Relaxed structures from a DFT study of Ca on W's site at the top of the slip by 1/2[11-1] on (112) in W (Im-3m)

They can include metastable forms and reference structures, such as a clean host or a free molecule. Learned potentials proposed many of the starting structures, and made any amorphous part.

A guest at one site (CaW101), relaxed in r2SCAN with the slip held:
102
Lattice="0 -8.9631 0 8.2331 4.4815 0 0.6495 -2.2408 22.1807" pbc="T T T"
W 0.915 -6.723 0.542
W 3.659 -6.721 0.542
W 0.916 -2.24 0.542
W 3.659 -2.242 0.542
W 6.403 -2.241 0.542
W 6.404 2.241 0.541
W 1.828 -4.482 1.831
W 4.575 -4.482 1.833
W 7.317 -4.481 1.832
W 1.832 0 1.836
W 4.574 0.001 1.835
W 7.319 0 1.833
W 2.745 -6.725 3.124
W 2.746 -2.239 3.124
W 5.487 -2.237 3.12
W 8.234 -2.242 3.12
W 5.488 2.237 3.12
W 8.233 2.242 3.12
W 0.912 -8.963 4.411
W 0.917 -4.482 4.41
W 3.658 -4.482 4.403
W 6.406 -4.481 4.415
W 3.657 0 4.424
W 6.405 0 4.414
W 1.829 -6.721 5.703
W 4.58 -6.721 5.706
W 7.313 -2.251 5.691
W 1.828 -2.241 5.704
W 4.579 -2.242 5.706
W 7.315 2.251 5.691
W 2.757 -4.482 6.967
W 5.454 -4.481 6.967
W 8.226 -4.481 7.01
W 2.75 0 6.98
W 5.51 -0.001 6.98
W 8.236 0.001 6.976
W 0.894 -6.659 8.263
W 3.673 -6.743 8.288
W 0.895 -2.303 8.262
W 3.669 -2.22 8.291
W 6.412 -2.248 8.282
W 6.411 2.247 8.28
W 1.85 -4.484 9.537
W 4.519 -4.479 9.576
W 7.094 -4.484 9.574
W 4.783 0.001 9.568
W 7.367 0 9.606
Ca 1.83 -8.961 9.713
W 4.291 -6.701 11.1
W 4.294 -2.257 11.101
W 7.081 -2.242 11.098
W 7.089 2.241 11.098
W 1.546 -6.598 11.157
W 1.55 -2.369 11.154
W 2.488 -4.481 12.399
W 5.23 -4.481 12.391
W 7.985 -4.483 12.393
W 5.21 0 12.367
W 7.947 0.001 12.427
W 2.48 -8.963 12.491
W 0.643 -6.71 13.713
W 3.404 -6.719 13.713
W 6.135 -6.72 13.69
W 0.643 -2.252 13.714
W 3.404 -2.245 13.712
W 6.135 -2.243 13.691
W 1.564 -8.963 14.982
W 1.564 -4.482 14.988
W 4.309 -4.482 14.974
W 7.053 -4.481 14.974
W 4.319 0 14.98
W 7.043 0 14.977
W 2.479 -6.723 16.276
W 5.225 -6.72 16.272
W 2.48 -2.241 16.275
W 5.224 -2.242 16.272
W 7.966 -2.242 16.273
W 7.966 2.242 16.273
W 0.648 -8.963 17.565
W 3.395 -8.964 17.56
W 0.648 -4.481 17.562
W 3.395 -4.481 17.562
W 6.138 -4.482 17.559
W 6.139 0 17.562
W 1.564 -6.722 18.853
W 4.309 -6.722 18.852
W 7.053 -6.723 18.855
W 1.564 -2.241 18.853
W 4.309 -2.241 18.852
W 7.053 -2.24 18.854
W 2.48 -8.963 20.142
W 2.479 -4.481 20.141
W 5.223 -4.482 20.141
W 7.968 -4.481 20.141
W 5.223 0.001 20.142
W 7.968 -0.001 20.142
W 0.649 -6.723 21.433
W 3.394 -6.722 21.433
W 6.138 -6.723 21.432
W 0.65 -2.24 21.435
W 3.394 -2.24 21.434
W 6.138 -2.241 21.434

A guest at one site (CaW101), relaxed in r2SCAN with the slip held:
102
Lattice="0 -8.9631 0 8.2331 4.4815 0 0.6495 -2.2408 22.1807" pbc="T T T"
W 0.917 -6.722 0.542
W 3.66 -6.722 0.54
W 0.913 -2.24 0.541
W 3.66 -2.241 0.54
W 6.401 -2.241 0.539
W 6.404 2.241 0.542
W 1.831 -4.482 1.832
W 4.572 -4.485 1.828
W 7.32 -4.481 1.829
W 1.831 0 1.833
W 4.571 0.004 1.829
W 7.319 0 1.828
W 2.739 -6.722 3.133
W 2.747 -2.241 3.118
W 5.493 -2.241 3.12
W 8.228 -2.241 3.114
W 5.491 2.241 3.124
W 8.235 2.241 3.123
W 0.915 -8.97 4.41
W 0.915 -4.474 4.409
W 3.665 -4.476 4.407
W 6.397 -4.477 4.402
W 3.666 -0.006 4.408
W 6.397 -0.005 4.402
W 1.837 -6.723 5.671
W 4.574 -6.722 5.707
W 1.841 -2.24 5.699
W 4.562 -2.241 5.695
W 7.32 -2.241 5.714
W 7.31 2.241 5.705
W 2.754 -4.486 6.993
W 5.494 -4.479 6.978
W 8.217 -4.531 6.967
W 2.754 0.004 6.993
W 5.495 -0.003 6.979
W 8.218 0.05 6.966
W 3.757 -6.721 8.296
W 0.912 -2.24 8.288
W 3.682 -2.242 8.273
W 6.312 -2.24 8.298
W 6.397 2.24 8.296
Ca 0.895 -6.722 8.394
W 4.565 -4.478 9.602
W 7.284 -4.495 9.583
W 4.571 -0.001 9.604
W 7.286 0.012 9.584
W 1.867 -4.359 9.653
W 1.871 -0.124 9.652
W 4.317 -6.722 11.113
W 1.559 -2.242 11.145
W 4.286 -2.24 11.099
W 7.037 -2.239 11.121
W 7.066 2.239 11.105
W 1.587 -6.722 11.157
W 2.481 -8.96 12.415
W 2.483 -4.485 12.415
W 5.225 -4.486 12.399
W 7.964 -4.481 12.395
W 5.225 0.005 12.399
W 7.964 0 12.397
W 0.648 -6.722 13.693
W 3.402 -6.723 13.702
W 6.142 -6.722 13.698
W 0.647 -2.241 13.711
W 3.392 -2.24 13.699
W 6.133 -2.24 13.691
W 1.564 -8.96 14.978
W 1.564 -4.484 14.979
W 4.311 -4.481 14.977
W 7.052 -4.481 14.974
W 4.311 0 14.976
W 7.051 -0.002 14.975
W 2.478 -6.722 16.266
W 5.225 -6.722 16.267
W 2.48 -2.24 16.268
W 5.224 -2.242 16.265
W 7.966 -2.241 16.264
W 7.967 2.241 16.268
W 0.649 -8.962 17.558
W 3.395 -8.963 17.559
W 0.649 -4.482 17.558
W 3.394 -4.482 17.559
W 6.138 -4.482 17.559
W 6.138 0 17.558
W 1.564 -6.722 18.848
W 4.308 -6.722 18.848
W 7.053 -6.723 18.848
W 1.565 -2.241 18.847
W 4.309 -2.241 18.848
W 7.053 -2.24 18.849
W 2.478 -8.963 20.139
W 2.479 -4.481 20.139
W 5.223 -4.482 20.138
W 7.969 -4.482 20.14
W 5.223 0 20.141
W 7.969 0 20.139
W 0.649 -6.723 21.43
W 3.393 -6.721 21.428
W 6.139 -6.722 21.429
W 0.65 -2.24 21.43
W 3.393 -2.242 21.428
W 6.138 -2.241 21.429

A guest at one site (CaW101), relaxed in r2SCAN with the slip held:
102
Lattice="0 -8.9631 0 8.2331 4.4815 0 0.6495 -2.2408 22.1807" pbc="T T T"
W 0.916 -6.722 0.538
W 3.66 -6.721 0.541
W 0.916 -2.241 0.538
W 3.66 -2.242 0.541
W 6.401 -2.237 0.537
W 6.402 2.236 0.537
W 1.831 -4.481 1.833
W 4.576 -4.482 1.828
W 7.32 -4.481 1.828
W 1.824 0 1.819
W 4.571 0 1.841
W 7.322 0 1.836
W 2.743 -6.715 3.119
W 2.743 -2.248 3.119
W 5.497 -2.249 3.117
W 8.226 -2.244 3.111
W 5.497 2.249 3.117
W 8.226 2.245 3.111
W 0.906 -8.964 4.414
W 0.91 -4.481 4.421
W 3.67 -4.482 4.41
W 6.391 -4.481 4.408
W 3.674 0.001 4.356
W 6.406 0 4.414
W 1.812 -6.663 5.684
W 4.587 -6.72 5.715
W 1.813 -2.299 5.685
W 4.586 -2.243 5.714
W 7.324 -2.244 5.708
W 7.323 2.244 5.708
W 2.743 -4.481 7.005
W 5.501 -4.481 6.996
W 8.17 -4.481 6.99
Ca 2.748 -0.001 7.013
W 5.557 0 7.001
W 8.214 0 7.005
W 0.902 -6.719 8.308
W 3.674 -6.67 8.347
W 3.676 -2.292 8.348
W 0.898 -2.244 8.31
W 6.402 -2.238 8.315
W 6.403 2.237 8.314
W 1.798 -4.482 9.604
W 4.589 -4.483 9.592
W 7.319 -4.48 9.603
W 4.597 -0.001 9.606
W 7.329 -0.001 9.608
W 1.812 -8.962 9.653
W 1.569 -6.711 11.118
W 4.304 -6.729 11.122
W 1.574 -2.253 11.119
W 4.304 -2.236 11.123
W 7.052 -2.236 11.115
W 7.05 2.238 11.112
W 2.477 -8.963 12.404
W 2.481 -4.481 12.396
W 5.222 -4.482 12.395
W 7.969 -4.481 12.391
W 5.224 0 12.395
W 7.969 0 12.398
W 0.648 -6.722 13.697
W 3.395 -6.722 13.697
W 6.139 -6.722 13.696
W 0.648 -2.242 13.696
W 3.396 -2.24 13.697
W 6.138 -2.241 13.695
W 1.563 -8.963 14.971
W 1.565 -4.481 14.972
W 4.31 -4.481 14.971
W 7.052 -4.482 14.969
W 4.31 0 14.973
W 7.053 0.001 14.972
W 2.478 -6.722 16.265
W 5.224 -6.722 16.264
W 2.477 -2.241 16.265
W 5.224 -2.24 16.265
W 7.968 -2.241 16.265
W 7.969 2.241 16.265
W 0.649 -8.963 17.555
W 3.394 -8.963 17.554
W 0.65 -4.482 17.554
W 3.394 -4.482 17.554
W 6.139 -4.482 17.554
W 6.139 0 17.555
W 1.565 -6.722 18.847
W 4.308 -6.722 18.846
W 7.053 -6.723 18.845
W 1.566 -2.241 18.847
W 4.308 -2.24 18.845
W 7.052 -2.24 18.848
W 2.479 -8.964 20.137
W 2.479 -4.481 20.137
W 5.223 -4.483 20.135
W 7.968 -4.482 20.136
W 5.222 0.001 20.136
W 7.969 0.001 20.136
W 0.65 -6.722 21.429
W 3.393 -6.722 21.429
W 6.138 -6.722 21.428
W 0.646 -2.241 21.428
W 3.396 -2.241 21.431
W 6.14 -2.241 21.428

A guest at one site (CaW101), relaxed in r2SCAN with the slip held:
102
Lattice="0 -8.9631 0 8.2331 4.4815 0 0.6495 -2.2408 22.1807" pbc="T T T"
Ca 0.915 -6.722 0.549
W 0.915 -2.241 0.548
W 3.681 -2.241 0.537
W 6.34 -2.24 0.544
W 3.722 -6.723 0.552
W 6.382 2.241 0.56
W 7.306 -4.482 1.848
W 7.307 0.001 1.848
W 4.567 -4.483 1.856
W 1.848 -4.421 1.874
W 1.848 -0.061 1.874
W 4.567 0.001 1.856
W 2.751 -6.723 3.149
W 2.749 -2.24 3.138
W 5.486 -2.241 3.144
W 8.223 -2.241 3.202
W 5.501 2.241 3.154
W 8.222 2.24 3.15
W 0.916 -8.971 4.443
W 0.916 -4.473 4.443
W 3.666 -4.485 4.449
W 6.396 -4.488 4.444
W 3.665 0.003 4.449
W 6.396 0.007 4.445
W 1.836 -6.722 5.743
W 4.572 -6.722 5.736
W 1.828 -2.241 5.729
W 4.571 -2.24 5.726
W 7.32 -2.241 5.722
W 7.317 2.241 5.735
W 2.744 -4.481 7.013
W 5.49 -4.477 7.013
W 8.232 -4.481 7.01
W 2.744 -0.001 7.013
W 5.49 -0.004 7.014
W 8.233 0 7.01
W 0.913 -6.722 8.303
W 3.665 -6.722 8.308
W 0.914 -2.241 8.307
W 3.657 -2.241 8.309
W 6.403 -2.24 8.31
W 6.403 2.24 8.307
W 1.83 -8.961 9.593
W 1.829 -4.482 9.594
W 4.573 -4.482 9.594
W 7.319 -4.483 9.596
W 4.575 -0.001 9.597
W 7.318 0.001 9.595
W 1.562 -6.722 11.098
W 4.307 -6.721 11.099
W 1.566 -2.241 11.097
W 4.309 -2.242 11.097
W 7.052 -2.24 11.099
W 7.055 2.239 11.098
W 2.48 -8.963 12.382
W 2.478 -4.481 12.385
W 5.224 -4.482 12.384
W 7.969 -4.482 12.385
W 5.222 0 12.387
W 7.968 0.001 12.387
W 0.65 -6.723 13.681
W 3.394 -6.721 13.68
W 6.138 -6.722 13.68
W 0.65 -2.24 13.681
W 3.394 -2.243 13.68
W 6.138 -2.241 13.68
W 1.568 -8.963 14.961
W 1.563 -4.482 14.96
W 4.308 -4.481 14.959
W 7.05 -4.481 14.959
W 4.31 0 14.958
W 7.053 0 14.96
W 7.968 -2.241 16.25
W 7.969 2.241 16.25
W 2.48 -6.721 16.253
W 5.222 -6.726 16.25
W 2.48 -2.242 16.253
W 5.222 -2.237 16.251
W 0.643 -8.963 17.533
W 0.651 -4.481 17.548
W 3.396 -4.482 17.541
W 6.14 -4.482 17.54
W 3.391 -8.963 17.553
W 6.142 0 17.55
W 1.563 -6.713 18.832
W 4.317 -6.716 18.831
W 7.046 -6.718 18.826
W 1.562 -2.25 18.833
W 4.317 -2.248 18.83
W 7.046 -2.245 18.827
W 2.489 -8.963 20.073
W 2.491 -4.482 20.125
W 5.211 -4.482 20.123
W 7.96 -4.481 20.127
W 5.226 0 20.131
W 7.963 0 20.139
W 0.632 -6.663 21.403
W 3.406 -6.721 21.428
W 6.145 -6.722 21.42
W 0.632 -2.3 21.402
W 3.405 -2.242 21.428
W 6.144 -2.241 21.42

A guest at one site (CaW101), relaxed in r2SCAN with the slip held:
102
Lattice="0 -8.9631 0 8.2331 4.4815 0 0.6495 -2.2408 22.1807" pbc="T T T"
W 0.933 -6.782 0.58
W 3.653 -6.721 0.562
W 0.933 -2.182 0.581
W 3.652 -2.242 0.563
W 6.392 -2.241 0.554
W 6.392 2.242 0.555
W 1.834 0 1.843
W 1.837 -4.482 1.856
W 4.587 -4.481 1.86
W 7.307 -4.482 1.857
W 4.571 0 1.851
W 7.308 0 1.909
W 8.235 2.25 3.15
W 2.751 -6.719 3.156
W 2.751 -2.245 3.156
W 5.481 -2.248 3.151
W 8.234 -2.25 3.15
W 5.481 2.248 3.151
W 0.914 -8.963 4.435
W 0.921 -4.481 4.449
W 3.657 -4.481 4.441
W 6.401 -4.482 4.441
W 3.656 0 4.432
W 6.406 0 4.428
W 1.829 -6.722 5.733
W 4.575 -6.726 5.733
W 1.829 -2.241 5.733
W 4.575 -2.237 5.733
W 7.318 -2.241 5.73
W 7.318 2.242 5.73
W 2.748 -4.482 7.009
W 5.489 -4.481 7.009
W 8.234 -4.482 7.009
W 2.744 0 7.009
W 5.488 0 7.01
W 8.229 0 7.007
W 0.914 -6.722 8.306
W 3.659 -6.721 8.309
W 0.915 -2.242 8.306
W 3.659 -2.241 8.308
W 6.403 -2.242 8.308
W 6.404 2.243 8.308
W 1.83 -8.964 9.59
W 1.827 -4.481 9.591
W 4.571 -4.481 9.592
W 7.318 -4.482 9.592
W 4.577 0 9.59
W 7.32 0 9.593
W 1.563 -6.723 11.095
W 4.305 -6.722 11.099
W 1.564 -2.24 11.097
W 4.312 -2.242 11.096
W 7.055 -2.241 11.097
W 7.052 2.241 11.098
W 2.479 -8.965 12.38
W 2.479 -4.48 12.38
W 5.224 -4.481 12.38
W 7.967 -4.481 12.383
W 5.223 -0.001 12.379
W 7.968 0 12.383
W 0.654 -6.723 13.681
W 3.395 -6.723 13.678
W 6.138 -6.722 13.679
W 0.648 -2.241 13.68
W 3.393 -2.241 13.679
W 6.135 -2.24 13.679
W 1.565 -8.964 14.959
W 1.565 -4.481 14.958
W 4.307 -4.485 14.956
W 7.054 -4.481 14.955
W 4.307 0.004 14.956
W 7.054 0 14.955
W 2.481 -2.241 16.247
W 5.225 -2.241 16.247
W 7.962 -2.241 16.239
W 2.476 -6.723 16.26
W 5.227 -6.722 16.256
W 7.969 2.241 16.253
W 0.648 -8.973 17.539
W 3.402 -8.97 17.537
W 0.648 -4.472 17.538
W 3.402 -4.474 17.537
W 6.132 -4.478 17.532
W 6.132 -0.004 17.533
W 1.575 -6.722 18.779
W 4.312 -6.723 18.838
W 7.048 -6.722 18.845
W 1.575 -2.241 18.831
W 4.296 -2.241 18.828
W 7.046 -2.24 18.832
W 2.49 -8.964 20.133
W 2.491 -4.481 20.134
W 5.23 -4.48 20.126
W 7.95 -4.541 20.107
W 5.23 -0.001 20.126
W 7.949 0.06 20.108
Ca 0.649 -6.722 21.434
W 3.458 -6.722 21.438
W 6.116 -6.722 21.446
W 0.649 -2.241 21.434
W 3.416 -2.241 21.423
W 6.074 -2.241 21.431
